Relaxed point defects in Pb15TiO17 (Pmm2)

Each is one defect in a periodic cell, named by the atoms that it adds and removes. Nearby atoms may have rearranged, and its site needn't be the most stable one. Unless it was free, the lattice is the bulk crystal's, which may come from another functional.

Ti in place of one O atom (O67Pb60Ti5, charge +6), relaxed in r2SCAN+rVV10:
132
Lattice="-7.6477 0 4.8946 7.6477 0 4.8946 0 32.8817 0" pbc="T T T"
Pb 0.007 28.797 0.032
Pb -0.002 3.984 0.137
Pb 0.004 32.821 0.083
Pb -0.042 8.092 0.215
Pb -0.081 12.25 0.286
O 0.359 16.687 1.092
Pb 1.914 14.973 1.483
Pb -1.863 18.62 2.271
Pb 1.915 18.763 2.265
Pb -1.9 22.75 2.43
Pb 1.913 22.739 2.473
Pb -1.923 26.803 2.496
Pb 1.912 26.792 2.496
Pb -1.917 30.829 2.549
Pb 1.912 30.832 2.549
Pb -1.919 1.978 2.603
Pb 1.912 1.974 2.604
Pb 1.911 5.981 2.636
Pb -2.027 14.321 2.583
Pb -1.91 6.037 2.666
Pb 1.909 10.042 2.655
Pb -1.861 10.151 2.755
O 0.63 15.264 3.432
O 3.186 15.283 3.433
O -3.766 18.264 3.484
O -1.842 20.41 3.491
O 1.912 20.554 3.642
O -1.93 24.643 3.587
O 1.912 24.638 3.62
O -1.92 28.756 3.649
O 1.912 28.753 3.638
O -1.923 4.092 3.747
O 5.746 4.092 3.75
O 1.911 8.181 3.744
O 0.155 18.238 3.745
O -3.81 22.514 3.691
O -0.026 22.598 3.739
O 3.849 22.6 3.741
O -5.736 32.859 3.69
O -1.919 32.856 3.694
O 1.912 32.859 3.701
O 5.743 32.856 3.696
O -5.736 4.119 3.754
O 1.912 4.063 3.769
O -1.84 8.257 3.838
O 5.665 8.257 3.834
O 3.676 18.244 3.75
O -3.838 26.699 3.785
O -0.007 26.705 3.766
O 3.83 26.705 3.768
O -3.829 30.81 3.829
O -0.003 30.81 3.826
O 3.826 30.81 3.827
O -3.833 2.036 3.889
O -0.01 2.028 3.877
O 3.833 2.028 3.88
O 0.007 6.128 3.938
O 3.815 6.129 3.937
O -5.737 8.308 3.908
O -1.774 12.576 3.915
O 5.595 12.577 3.909
O -3.885 14.565 3.925
O -1.989 16.311 3.902
O 5.81 16.304 3.914
O -3.81 6.207 3.956
O -3.717 10.364 4.024
O 0.128 10.389 3.994
O 3.698 10.388 3.985
O -5.735 12.307 4.078
Ti -3.935 16.541 4.252
Ti -0.256 16.583 4.334
Ti 4.081 16.59 4.347
O 1.916 13.092 4.642
Pb -3.822 20.584 4.717
Ti 1.912 14.888 4.883
Pb -0.008 20.726 4.851
Pb 3.833 20.727 4.851
Pb -3.833 24.737 4.861
Pb -0.012 24.769 4.881
Pb 3.835 24.769 4.884
Pb -3.831 28.797 4.926
Pb -0.001 28.796 4.919
Pb 3.823 28.796 4.92
Pb -3.823 3.984 5.03
Pb -0.006 3.966 5.036
Pb 3.828 3.967 5.038
Pb -3.829 32.821 4.976
Pb -0.005 32.822 4.975
Pb 3.827 32.822 4.977
Pb 0.04 8.005 5.097
Pb 3.783 8.006 5.094
Pb -3.785 8.092 5.111
Pb -3.744 12.246 5.185
Pb -0.114 12.045 5.308
Pb 3.939 12.04 5.305
O 0.517 15.912 5.849
O 3.309 15.902 5.856
O -4.178 16.688 5.983
Pb 1.91 18.522 7.107
Pb -1.961 18.622 7.165
Pb 1.912 22.7 7.328
Pb -1.923 22.752 7.325
Pb -1.9 26.802 7.392
Pb 1.912 26.798 7.39
Pb -1.906 30.829 7.445
Pb 1.911 30.833 7.439
Pb -1.905 1.978 7.499
Pb 1.911 1.986 7.501
Pb -1.801 14.327 7.479
Pb -1.915 6.036 7.56
Pb 1.912 6.08 7.596
Pb -1.962 10.15 7.643
Pb 1.913 10.214 7.728
Pb 1.912 14.1 7.653
O -0.061 18.261 8.38
O -1.98 20.414 8.383
O 1.91 20.389 8.38
O 1.911 16.443 8.508
O -1.894 24.644 8.485
O 1.913 24.601 8.469
O -1.903 28.756 8.545
O 1.912 28.76 8.53
O -0.014 22.516 8.586
O 0.015 26.699 8.681
O 0.004 30.811 8.725
O 0.008 2.037 8.785
O -0.015 6.206 8.849
O 0.06 14.565 8.818
O -0.109 10.368 8.916
Ti 0.11 16.54 9.149
Pb -0.003 20.586 9.612
Pb 0.01 24.736 9.756

Ti in place of one O atom (O67Pb60Ti5, charge -2), loosely relaxed in r2SCAN+rVV10:
132
Lattice="-7.6477 0 4.8946 7.6477 0 4.8946 0 32.8817 0" pbc="T T T"
Pb 0.019 0.025 0.035
Pb 0.014 4.21 0.012
Pb 0.011 24.566 0.018
Pb 0.01 28.733 0.021
O -0.025 16.436 1.353
Pb -1.789 10.373 1.48
Pb -1.896 18.227 2.369
Pb 1.925 18.274 2.436
Pb -1.883 2.103 2.526
Pb 1.729 10.385 2.478
Pb -1.903 22.484 2.529
Pb 1.926 22.48 2.541
Pb 1.926 26.65 2.55
Pb -1.902 30.805 2.541
Pb 1.907 2.12 2.591
Pb 1.792 6.253 2.643
Pb 1.804 14.484 2.606
Pb -1.903 26.651 2.551
Pb 1.929 30.818 2.553
Pb -1.877 14.292 2.743
Pb -1.866 6.469 2.782
O -1.883 4.157 3.583
O 1.745 8.354 3.585
O 1.722 12.388 3.609
O 1.914 20.442 3.611
O -1.899 20.453 3.584
O -1.902 24.589 3.635
O 1.924 24.588 3.637
O -1.904 28.724 3.645
O 1.929 28.724 3.64
O -1.897 32.839 3.626
O 1.917 32.869 3.645
O -5.671 4.087 3.71
O 1.852 4.124 3.739
O 3.731 10.37 3.731
O 5.739 32.871 3.679
O -3.773 2.033 3.804
O -0.019 2.031 3.843
O 3.796 6.187 3.756
O 3.836 14.641 3.832
O -3.793 18.325 3.801
O -0.01 18.308 3.817
O -3.816 22.518 3.805
O 0.009 22.521 3.805
O 3.824 22.513 3.828
O -3.82 26.658 3.822
O 0.012 26.659 3.82
O 3.837 26.655 3.825
O -3.819 30.79 3.815
O 0.015 30.783 3.812
O 3.831 30.8 3.84
O 3.813 2.073 3.859
O -5.711 16.504 3.94
O -1.906 16.476 3.908
O 5.746 16.509 3.92
O 3.81 18.301 3.855
O -3.774 6.18 3.955
O -3.792 14.639 3.979
O 1.895 16.475 3.98
O -0.036 6.265 4.067
Ti -2.145 10.384 4.062
O -0.031 14.615 4.061
O -1.971 8.462 4.318
O -1.984 12.312 4.299
O -3.985 10.373 4.462
Ti 3.849 16.434 4.503
Ti -3.815 16.503 4.511
Ti -0.017 16.484 4.543
Pb -3.799 0.004 4.906
Pb 3.818 0.022 4.935
Pb -3.763 4.108 4.949
Pb 3.834 4.223 4.927
Pb 3.855 8.371 4.926
Pb 3.887 12.357 4.925
Pb -7.63 20.393 4.904
Pb -3.794 20.391 4.861
Pb -0.009 20.385 4.859
Pb 3.81 20.385 4.899
Pb -3.814 24.562 4.906
Pb 0.01 24.563 4.906
Pb 3.832 24.565 4.915
Pb -3.818 28.732 4.912
Pb 0.012 28.731 4.91
Pb 3.834 28.73 4.917
Pb -0.002 32.877 4.914
Pb -0.055 4.14 4.981
Pb -4.103 8.08 5.231
Pb 0.192 8.421 5.247
Pb -4.118 12.688 5.204
Pb 0.183 12.218 5.253
O 3.901 16.439 6.256
O -3.815 16.595 6.255
O -0.022 16.599 6.291
Pb -1.887 14.54 7.318
Pb 1.941 14.553 7.305
Pb -1.909 18.314 7.334
Pb 1.907 18.31 7.326
Pb -1.905 6.225 7.374
Pb 1.988 6.196 7.396
Pb -1.909 10.359 7.434
Pb 1.915 22.48 7.435
Pb -1.902 26.649 7.448
Pb 1.918 26.65 7.445
Pb 1.914 30.819 7.447
Pb -1.913 2.095 7.474
Pb 1.925 2.103 7.457
Pb 2.238 10.38 7.463
Pb -1.906 22.469 7.455
Pb -1.904 30.827 7.463
O 2.118 8.238 8.398
O -1.865 12.491 8.423
O 2.129 12.507 8.387
O -1.91 4.119 8.543
O -1.873 8.231 8.457
O 0.183 10.364 8.53
O 1.923 20.445 8.516
O -1.902 24.579 8.535
O 1.92 24.584 8.53
O -1.901 28.73 8.537
O 1.915 28.728 8.533
O 1.928 32.874 8.539
O 0.045 6.144 8.603
O -1.91 20.451 8.561
O 0.013 2.066 8.734
O 0.015 14.669 8.691
O 0.02 18.321 8.748
O 0.011 22.513 8.719
O 0.006 26.656 8.72
O 0.01 30.805 8.73
Ti 0.006 16.451 9.386
Pb 0.022 12.384 9.741
Pb 0.038 8.347 9.752

Ti in place of one O atom (O67Pb60Ti5, charge +3, atomic moments summing to 0.5 μB), loosely relaxed in r2SCAN+rVV10:
132
Lattice="-7.6477 0 4.8946 7.6477 0 4.8946 0 32.8817 0" pbc="T T T"
Pb 0.016 20.502 0.041
Pb -0.017 4.09 0.053
Pb 0.009 24.612 0.086
Pb 0.004 28.708 0.087
Pb 0.002 32.821 0.085
O -0.035 16.325 1.288
Pb -1.94 10.457 1.472
Pb -1.894 14.835 2.205
Pb 1.848 14.737 2.33
Pb 1.86 10.346 2.351
Pb -1.885 18.529 2.481
Pb 1.944 18.477 2.484
Pb -1.9 1.943 2.556
Pb 1.928 1.97 2.602
Pb -1.896 22.566 2.604
Pb 1.935 22.574 2.594
Pb -1.904 26.659 2.597
Pb 1.925 26.662 2.598
Pb 1.924 30.749 2.588
Pb -1.913 30.751 2.582
Pb -1.868 6.074 2.676
Pb 1.804 6.112 2.662
O 3.848 10.382 3.374
O 1.721 12.287 3.507
O -5.701 4.125 3.732
O -1.865 4.089 3.655
O 1.876 4.137 3.722
O 5.677 4.147 3.703
O -5.659 8.179 3.687
O 1.737 8.486 3.722
O 3.81 14.606 3.69
O -3.734 14.669 3.729
O 1.949 20.448 3.676
O -1.891 20.463 3.722
O -5.727 24.587 3.701
O -1.9 24.581 3.707
O 1.93 24.591 3.707
O 5.75 24.588 3.693
O -5.738 28.722 3.696
O -1.912 28.724 3.692
O 1.921 28.718 3.699
O 5.746 28.723 3.699
O -1.91 32.844 3.69
O 1.924 32.844 3.688
O -5.747 32.875 3.689
O 5.726 32.867 3.72
O -3.805 2.031 3.845
O 3.746 6.314 3.814
O -0.024 14.636 3.811
O 5.756 16.428 3.843
O -1.88 16.509 3.8
O -3.802 18.343 3.85
O 0.01 2.007 3.853
O 3.798 2.067 3.929
O -3.735 6.147 3.896
O -5.694 16.449 3.868
O 1.915 16.45 3.868
O 0.033 18.346 3.853
O 3.841 18.279 3.85
O -3.821 22.519 3.873
O 0.027 22.52 3.877
O 3.847 22.521 3.878
O -3.817 26.654 3.877
O 0.007 26.654 3.876
O 3.839 26.656 3.875
O -3.834 30.791 3.861
O 0.005 30.783 3.857
O 3.829 30.783 3.879
O -0.039 6.219 4.058
O -1.813 12.05 4.137
Ti -2.422 10.306 4.18
O -1.863 8.56 4.368
Ti 3.86 16.442 4.409
Ti -3.793 16.521 4.432
Ti 0.009 16.528 4.453
O -4.145 10.35 4.646
Pb 3.838 12.45 4.599
Pb 3.871 8.404 4.688
Pb 3.853 20.501 4.943
Pb -0.012 3.94 5.018
Pb -3.801 3.969 4.982
Pb 3.806 4.086 4.975
Pb 0.168 12.813 4.997
Pb -3.997 12.917 5.05
Pb -3.826 20.515 4.956
Pb 0.038 20.517 4.962
Pb -3.818 24.615 4.983
Pb 0.015 24.618 4.986
Pb 3.845 24.617 4.983
Pb -3.822 28.712 4.972
Pb 0.003 28.711 4.971
Pb 3.829 28.706 4.98
Pb -3.824 32.8 4.964
Pb 0.002 32.787 4.968
Pb 3.811 32.798 4.992
Pb -4.073 7.861 5.247
Pb 0.181 8.023 5.262
O 3.958 16.332 6.168
O -3.812 16.392 6.175
O 0.004 16.464 6.193
Pb -1.872 14.673 7.196
Pb 1.985 14.674 7.231
Pb -1.718 10.406 7.29
Pb -1.93 6.095 7.427
Pb -1.891 18.452 7.364
Pb 1.927 18.465 7.369
Pb -1.94 1.988 7.525
Pb 1.902 1.99 7.492
Pb 1.965 6.079 7.479
Pb -1.896 22.568 7.482
Pb 1.923 22.572 7.481
Pb -1.899 26.665 7.49
Pb 1.918 26.661 7.491
Pb -1.91 30.763 7.501
Pb 1.9 30.758 7.489
Pb 2.105 10.362 7.553
O -1.852 8.301 8.318
O -1.841 12.483 8.291
O 2.032 12.54 8.458
O 0.045 14.651 8.595
O -1.893 20.436 8.564
O 1.916 20.443 8.558
O -0.005 6.158 8.66
O 0.143 10.376 8.653
O 0.022 18.288 8.738
O -0.015 2.086 8.768
O 0.01 22.519 8.764
O 0.008 26.653 8.775
O -0.002 30.799 8.783
Ti 0.022 16.455 9.307
Pb 0.014 12.525 9.634
Pb -0.027 8.245 9.698

Ti in place of one O atom (O67Pb60Ti5, charge +1, atomic moments summing to 0.5 μB), loosely relaxed in r2SCAN+rVV10:
132
Lattice="-7.6477 0 4.8946 7.6477 0 4.8946 0 32.8817 0" pbc="T T T"
Pb 0 4.151 0.004
Pb 0.006 20.453 0.049
Pb 0.011 32.873 0.039
Pb 0.004 24.595 0.07
Pb 0.004 28.727 0.053
O -0.097 16.315 1.332
Pb -1.726 10.405 1.546
Pb -1.892 14.749 2.32
Pb 1.751 10.364 2.4
Pb -1.896 2 2.513
Pb 1.839 14.584 2.502
Pb -1.895 18.443 2.468
Pb 1.942 18.376 2.486
Pb 1.917 2.046 2.567
Pb 1.809 6.186 2.635
Pb -1.902 22.529 2.597
Pb 1.929 22.535 2.586
Pb -1.905 26.653 2.586
Pb 1.922 26.657 2.584
Pb -1.909 30.775 2.553
Pb 1.928 30.781 2.561
Pb -1.875 6.191 2.664
O 3.806 10.365 3.548
O -1.87 4.122 3.578
O 1.705 12.338 3.581
O 1.937 20.431 3.645
O -1.904 32.845 3.643
O 1.921 32.867 3.641
O 5.733 0 3.679
O -5.675 4.11 3.693
O 1.85 4.133 3.709
O 1.712 8.412 3.65
O 5.743 20.438 3.684
O -1.895 20.454 3.699
O -5.73 24.583 3.689
O -1.902 24.577 3.691
O 1.923 24.589 3.686
O 5.743 24.582 3.682
O -1.909 28.727 3.668
O 1.922 28.725 3.67
O -3.783 2.039 3.809
O -0.009 2.018 3.819
O 3.772 6.224 3.755
O 3.826 14.623 3.779
O -3.746 14.663 3.83
O -1.886 16.51 3.847
O -3.827 30.795 3.833
O 0.011 30.789 3.825
O 3.806 2.084 3.859
O -3.743 6.163 3.88
O -0.051 14.62 3.947
O -5.699 16.473 3.938
O 5.75 16.455 3.869
O -3.798 18.339 3.857
O 0.02 18.331 3.852
O 3.826 18.281 3.87
O -3.823 22.51 3.869
O 0.023 22.512 3.866
O 3.831 22.513 3.873
O -3.818 26.653 3.863
O 0.007 26.656 3.862
O 3.836 26.656 3.861
O 3.829 30.799 3.853
O -0.067 6.231 4.045
O 1.905 16.449 3.964
Ti -2.356 10.34 4.154
O -4.134 10.361 4.446
O -1.924 8.545 4.46
O -1.9 12.112 4.487
Ti 3.863 16.428 4.465
Ti -3.795 16.51 4.49
Ti -0.002 16.516 4.517
Pb 3.875 8.403 4.815
Pb 3.893 12.327 4.779
Pb -3.781 4.035 4.937
Pb 3.826 4.16 4.915
Pb 3.831 20.448 4.934
Pb -3.82 20.466 4.947
Pb 0.03 20.463 4.938
Pb -3.821 28.728 4.943
Pb 0.006 28.728 4.941
Pb 3.83 28.725 4.947
Pb -3.811 32.845 4.922
Pb 0.003 32.832 4.922
Pb 3.813 32.861 4.939
Pb -0.031 4.005 4.977
Pb -3.819 24.596 4.966
Pb 0.013 24.596 4.964
Pb 3.834 24.597 4.962
Pb 0.18 12.749 5.133
Pb -4.092 12.821 5.093
Pb -4.127 7.963 5.188
Pb 0.179 8.083 5.228
O 4.002 16.338 6.226
O -3.785 16.473 6.231
O -0.027 16.547 6.254
Pb -1.904 14.596 7.282
Pb 1.996 14.655 7.28
Pb 1.981 6.11 7.404
Pb -1.924 6.167 7.392
Pb -1.8 10.368 7.365
Pb 2.144 10.37 7.42
Pb -1.897 18.384 7.364
Pb 1.911 18.405 7.391
Pb -1.924 2.044 7.472
Pb 1.921 2.042 7.453
Pb -1.902 22.523 7.491
Pb 1.916 22.532 7.486
Pb -1.903 26.658 7.478
Pb 1.917 26.655 7.481
Pb -1.908 30.795 7.475
Pb 1.908 30.787 7.461
O 2.072 12.541 8.331
O 2.049 8.193 8.396
O -1.847 8.255 8.41
O -1.835 12.476 8.37
O 1.917 0.002 8.543
O -1.93 4.142 8.532
O 0.038 6.139 8.601
O 0.193 10.365 8.58
O 0.036 14.665 8.633
O 1.911 20.435 8.562
O -1.904 28.731 8.564
O 1.912 28.727 8.563
O 0.004 2.086 8.725
O 0.004 30.809 8.75
O 0.016 18.296 8.77
O 0.006 22.511 8.768
O 0.004 26.654 8.759
Ti 0.007 16.436 9.356
Pb 0.042 8.286 9.692
Pb 0.053 12.439 9.658

Ti in place of one O atom (O67Pb60Ti5, charge +5, atomic moments summing to 0.8 μB), loosely relaxed in r2SCAN+rVV10:
132
Lattice="-7.6477 0 4.8946 7.6477 0 4.8946 0 32.8817 0" pbc="T T T"
Pb 0.008 28.773 0.023
Pb -0.002 4.023 0.143
Pb 0.002 32.828 0.088
Pb -0.037 8.157 0.198
Pb -0.129 12.297 0.242
O 0.354 16.619 1.137
Pb 1.911 14.891 1.603
Pb 1.913 18.714 2.243
Pb -1.873 18.539 2.306
Pb -1.9 22.698 2.415
Pb 1.914 22.695 2.456
Pb -1.921 26.772 2.491
Pb 1.912 26.76 2.491
Pb -1.921 2.003 2.62
Pb 1.913 1.998 2.62
Pb 1.911 6.03 2.642
Pb -1.976 14.382 2.553
Pb -1.918 30.825 2.559
Pb 1.912 30.83 2.557
Pb -1.909 6.087 2.68
Pb 1.91 10.127 2.674
Pb -1.846 10.2 2.733
O 0.557 15.165 3.485
O 3.253 15.193 3.487
O -3.786 18.252 3.539
O -1.849 20.384 3.472
O 1.913 20.547 3.599
O -1.928 24.618 3.56
O 1.913 24.609 3.605
O -1.919 28.74 3.643
O 1.912 28.739 3.625
O 1.911 8.221 3.722
O 0.173 18.247 3.733
O 3.665 18.255 3.725
O -3.804 22.492 3.684
O -0.029 22.568 3.722
O 3.854 22.57 3.726
O -5.735 32.865 3.701
O -1.92 32.861 3.697
O 1.912 32.864 3.705
O 5.744 32.86 3.698
O -5.736 4.138 3.759
O -1.923 4.119 3.756
O 1.912 4.083 3.768
O 5.746 4.118 3.757
O -1.844 8.278 3.83
O 5.667 8.28 3.828
O -1.755 12.577 3.83
O 5.571 12.583 3.824
O -3.839 26.677 3.777
O -0.005 26.682 3.762
O 3.829 26.683 3.762
O -3.829 30.805 3.841
O -0.003 30.806 3.835
O 3.826 30.805 3.835
O -0.012 2.042 3.893
O 3.834 2.042 3.895
O -3.831 2.052 3.91
O 0.015 6.156 3.948
O 3.807 6.157 3.947
O -5.738 8.351 3.874
O -3.863 14.552 3.922
O -1.979 16.339 3.932
O 5.804 16.332 3.942
O -3.818 6.234 3.967
O -3.713 10.391 3.991
O 0.119 10.385 4.021
O 3.703 10.387 4.018
O -5.735 12.331 4.084
Ti -3.925 16.505 4.295
Ti -0.211 16.576 4.365
Ti 4.041 16.588 4.367
O 1.907 13.024 4.468
Pb -3.821 20.544 4.714
Pb -0.003 20.667 4.823
Pb 3.83 20.667 4.822
Pb -3.831 24.692 4.839
Pb -0.015 24.722 4.862
Pb 3.838 24.723 4.864
Pb -3.832 28.773 4.917
Pb 0.001 28.773 4.91
Pb 3.822 28.773 4.91
Pb -3.823 4.024 5.038
Pb -0.004 4.005 5.039
Pb 3.826 4.006 5.04
Ti 1.912 14.941 4.966
Pb -3.826 32.828 4.983
Pb -0.005 32.83 4.977
Pb 3.828 32.83 4.978
Pb 0.041 8.067 5.089
Pb 3.781 8.068 5.087
Pb -3.791 8.156 5.094
Pb -3.699 12.291 5.142
Pb -0.052 12.142 5.246
Pb 3.87 12.144 5.245
O 0.465 15.973 5.943
O 3.346 15.985 5.936
O -4.172 16.621 6.029
Pb 1.912 18.449 7.127
Pb -1.945 18.547 7.194
Pb 1.914 22.641 7.32
Pb -1.923 22.701 7.31
Pb -1.843 14.388 7.446
Pb -1.901 26.772 7.386
Pb 1.912 26.766 7.385
Pb -1.904 2.003 7.516
Pb 1.912 2.008 7.521
Pb -1.906 30.825 7.454
Pb 1.912 30.831 7.451
Pb -1.915 6.087 7.574
Pb 1.911 6.117 7.601
Pb -1.98 10.201 7.624
Pb 1.912 10.273 7.702
Pb 1.915 14.119 7.661
O -0.039 18.25 8.436
O -1.97 20.39 8.362
O 1.912 20.388 8.377
O 1.913 24.571 8.449
O -1.895 24.62 8.457
O -1.904 28.74 8.539
O 1.912 28.745 8.519
O 1.912 16.417 8.55
O -0.019 22.494 8.576
O 0.015 26.677 8.674
O 0.004 30.806 8.736
O 0.005 2.051 8.805
O 0.043 14.55 8.816
O -0.009 6.234 8.863
O -0.115 10.397 8.88
Ti 0.105 16.505 9.191
Pb -0.003 20.547 9.609
Pb 0.009 24.691 9.735

Ti in place of one O atom (O67Pb60Ti5, charge -1, atomic moments summing to 0.5 μB), loosely relaxed in r2SCAN+rVV10:
132
Lattice="-7.6477 0 4.8946 7.6477 0 4.8946 0 32.8817 0" pbc="T T T"
Pb 0.019 0.018 0.03
Pb 0.01 4.197 0.017
Pb 0.016 20.404 0.02
Pb 0.008 24.566 0.023
Pb 0.008 28.732 0.019
O -0.034 16.41 1.352
Pb -1.763 10.376 1.498
Pb -1.892 18.269 2.395
Pb -1.885 2.088 2.53
Pb 1.701 10.389 2.507
Pb 1.927 18.29 2.454
Pb -1.9 22.487 2.538
Pb 1.928 22.481 2.55
Pb 1.926 26.648 2.55
Pb -1.901 30.801 2.539
Pb 1.911 2.107 2.592
Pb 1.781 6.235 2.646
Pb 1.8 14.519 2.582
Pb -1.902 26.65 2.55
Pb 1.93 30.813 2.553
Pb -1.88 14.399 2.676
Pb -1.869 6.39 2.77
O -1.882 4.162 3.602
O -5.563 8.236 3.579
O 1.769 8.342 3.61
O 1.777 12.423 3.632
O -1.895 20.438 3.598
O 1.919 20.427 3.622
O -1.903 24.582 3.637
O 1.923 24.58 3.638
O -1.905 28.726 3.64
O 1.926 28.726 3.636
O -1.898 32.853 3.621
O 1.918 32.878 3.646
O 5.739 -0.002 3.673
O -5.684 4.109 3.698
O 1.858 4.135 3.736
O 3.79 6.205 3.747
O 3.723 10.375 3.708
O -3.78 2.046 3.803
O -0.016 2.045 3.845
O 3.831 14.627 3.809
O -3.796 18.317 3.812
O -0.006 18.296 3.835
O -3.813 22.506 3.814
O 0.012 22.509 3.815
O 3.827 22.503 3.837
O -3.818 26.654 3.825
O 0.012 26.654 3.823
O 3.836 26.653 3.827
O -3.818 30.797 3.813
O 0.014 30.792 3.812
O 3.831 30.807 3.84
O 3.817 2.089 3.863
O -3.79 14.639 3.948
O -5.714 16.483 3.933
O -1.905 16.466 3.901
O 5.749 16.479 3.911
O 3.817 18.286 3.865
O -3.772 6.18 3.959
O -0.037 14.599 4.037
O 1.899 16.457 3.976
O -0.041 6.268 4.07
Ti -2.141 10.386 4.12
O -1.98 12.311 4.236
O -1.965 8.463 4.253
O -3.981 10.379 4.507
Ti 3.852 16.424 4.5
Ti -3.818 16.501 4.508
Ti -0.009 16.471 4.541
Pb -3.803 -0.001 4.901
Pb 3.821 0.016 4.933
Pb -3.779 4.091 4.949
Pb 3.837 4.216 4.925
Pb 3.835 8.362 4.872
Pb 3.863 12.391 4.855
Pb -3.796 20.402 4.875
Pb -0.003 20.397 4.874
Pb 3.817 20.394 4.909
Pb -3.815 24.565 4.91
Pb 0.008 24.565 4.91
Pb 3.83 24.568 4.918
Pb -3.818 28.732 4.91
Pb 0.01 28.73 4.908
Pb 3.831 28.73 4.914
Pb -0.003 32.874 4.913
Pb -0.043 4.125 4.989
Pb -4.068 8.066 5.237
Pb 0.176 8.417 5.227
Pb 0.166 12.258 5.221
Pb -4.08 12.715 5.197
O 3.905 16.406 6.25
O -3.814 16.571 6.251
O -0.013 16.561 6.289
Pb -1.88 14.567 7.3
Pb 1.948 14.577 7.303
Pb 1.903 18.324 7.343
Pb -1.9 6.214 7.381
Pb 1.989 6.194 7.42
Pb -1.913 10.363 7.425
Pb -1.908 18.327 7.351
Pb 1.916 22.483 7.445
Pb -1.901 26.647 7.448
Pb 1.919 26.648 7.446
Pb 1.915 30.813 7.443
Pb -1.913 2.089 7.476
Pb 1.921 2.094 7.454
Pb 2.248 10.378 7.509
Pb -1.904 22.474 7.461
Pb -1.905 30.821 7.461
O -1.873 12.48 8.401
O 2.082 12.514 8.444
O 1.925 0.001 8.533
O -1.908 4.14 8.54
O -1.882 8.251 8.451
O 0.17 10.367 8.515
O 1.921 20.432 8.526
O -1.904 24.573 8.538
O 1.919 24.577 8.534
O -1.903 28.73 8.535
O 1.915 28.729 8.53
O 0.045 6.172 8.626
O -1.908 20.437 8.564
O 0.012 2.079 8.736
O 0.02 14.649 8.687
O 0.011 22.503 8.727
O 0.007 26.652 8.724
O 0.01 30.81 8.728
O 0.017 18.306 8.763
Ti 0.004 16.442 9.388
Pb 0.038 8.341 9.712
Pb 0.029 12.405 9.686

Pb in place of one O atom (O67Pb61Ti4, charge +2), loosely relaxed in r2SCAN+rVV10:
132
Lattice="-7.6477 0 4.8946 7.6477 0 4.8946 0 32.8817 0" pbc="T T T"
Pb -0.007 24.605 0.024
Pb -0.015 28.692 0.046
Pb -0.034 8.26 0.101
Pb -0.001 32.807 0.098
Pb 0.022 4.115 0.152
O -0.054 16.435 1.281
Pb 2.233 10.909 1.99
Pb -1.911 14.856 2.158
Pb 1.959 14.745 2.29
Pb -2.095 10.329 2.403
Pb -1.919 18.518 2.441
Pb 1.933 18.477 2.438
Pb -2 1.921 2.529
Pb -1.97 6.052 2.543
Pb -1.915 22.551 2.55
Pb 1.919 22.56 2.536
Pb -1.919 26.654 2.546
Pb 1.908 26.657 2.544
Pb 1.941 1.991 2.569
Pb -1.931 30.751 2.556
Pb 1.9 30.752 2.551
Pb 1.896 6.162 2.75
O 1.837 12.562 3.524
O -2.008 4.032 3.575
O -1.618 12.191 3.553
O -0.02 14.756 3.647
O 1.935 20.469 3.631
O 1.899 32.842 3.647
O -0.041 1.993 3.746
O 1.881 4.095 3.739
O 5.71 8.296 3.686
O 3.655 10.352 3.661
O -3.742 14.666 3.697
O -1.918 20.484 3.69
O -1.917 24.582 3.651
O 1.914 24.591 3.65
O -1.922 28.716 3.652
O 1.903 28.713 3.656
O -1.947 32.818 3.685
O 5.733 32.863 3.732
O -5.673 4.163 3.78
O -5.725 8.288 3.787
O -3.813 10.379 3.829
O 3.817 14.639 3.804
O -1.9 16.546 3.781
O 1.923 16.505 3.849
O 5.739 16.469 3.835
O -3.833 18.337 3.826
O 3.842 18.326 3.802
O 0.019 18.389 3.819
O -3.839 22.53 3.825
O 0.01 22.531 3.816
O 3.834 22.527 3.815
O -3.83 26.655 3.82
O -0.007 26.65 3.82
O 3.822 26.655 3.821
O -3.851 30.766 3.822
O -0.011 30.78 3.834
O 3.814 30.78 3.825
O -3.856 1.993 3.915
O 3.782 2.023 3.934
O 5.676 4.085 3.887
O -0.155 5.969 3.864
O -1.534 8.598 3.869
O -5.719 16.444 3.878
O -3.675 6.321 3.961
O 3.762 6.222 4.094
Pb 0.525 10.007 4.118
O 1.639 8.032 4.173
Ti -3.799 16.494 4.414
Ti 3.838 16.499 4.428
Ti 0 16.569 4.412
Pb 3.784 12.507 4.807
Pb -3.643 12.584 4.767
Pb -0.081 3.886 4.94
Pb -0.006 12.986 4.894
Pb -3.852 20.498 4.906
Pb 0.024 20.518 4.918
Pb 3.847 20.492 4.889
Pb -3.834 24.611 4.928
Pb -0.002 24.61 4.93
Pb 3.829 24.605 4.921
Pb -3.839 28.701 4.93
Pb -0.012 28.702 4.928
Pb 3.819 28.703 4.924
Pb -0.015 32.8 4.925
Pb -3.788 4.025 4.997
Pb 3.796 8.347 4.992
Pb -3.767 8.365 4.989
Pb -3.85 32.776 4.967
Pb 3.782 32.784 4.966
Pb 3.73 4.013 5.089
Pb -0.213 7.465 5.444
O -0.031 16.44 6.149
O -3.778 16.413 6.166
O 3.93 16.471 6.182
Pb -1.928 14.617 7.288
Pb 1.943 14.582 7.309
Pb -1.898 18.423 7.308
Pb 1.923 18.421 7.329
Pb -1.909 22.552 7.423
Pb 1.914 22.559 7.429
Pb -1.919 26.661 7.432
Pb 1.904 26.659 7.44
Pb 1.885 2.01 7.547
Pb -1.87 10.345 7.471
Pb 1.88 10.387 7.516
Pb -1.91 30.782 7.471
Pb 1.878 30.759 7.468
Pb -1.926 2.03 7.59
Pb 1.969 6.192 7.623
Pb -2.044 6.076 7.668
O -1.945 12.447 8.511
O 1.952 12.507 8.516
O -1.898 20.453 8.507
O 1.906 20.451 8.494
O -1.914 24.588 8.529
O 1.906 24.595 8.54
O -1.916 28.722 8.539
O 1.891 28.708 8.555
O 1.879 32.839 8.576
O -0.005 14.636 8.667
O 0.014 18.304 8.694
O 0.001 22.528 8.705
O -0.014 26.65 8.71
O 0.013 2.089 8.844
O -0.027 6.171 8.797
O 0.004 10.385 8.809
O -0.017 30.781 8.772
Ti 0.007 16.481 9.31
Pb -0.008 12.544 9.756
Pb 0.005 20.485 9.768
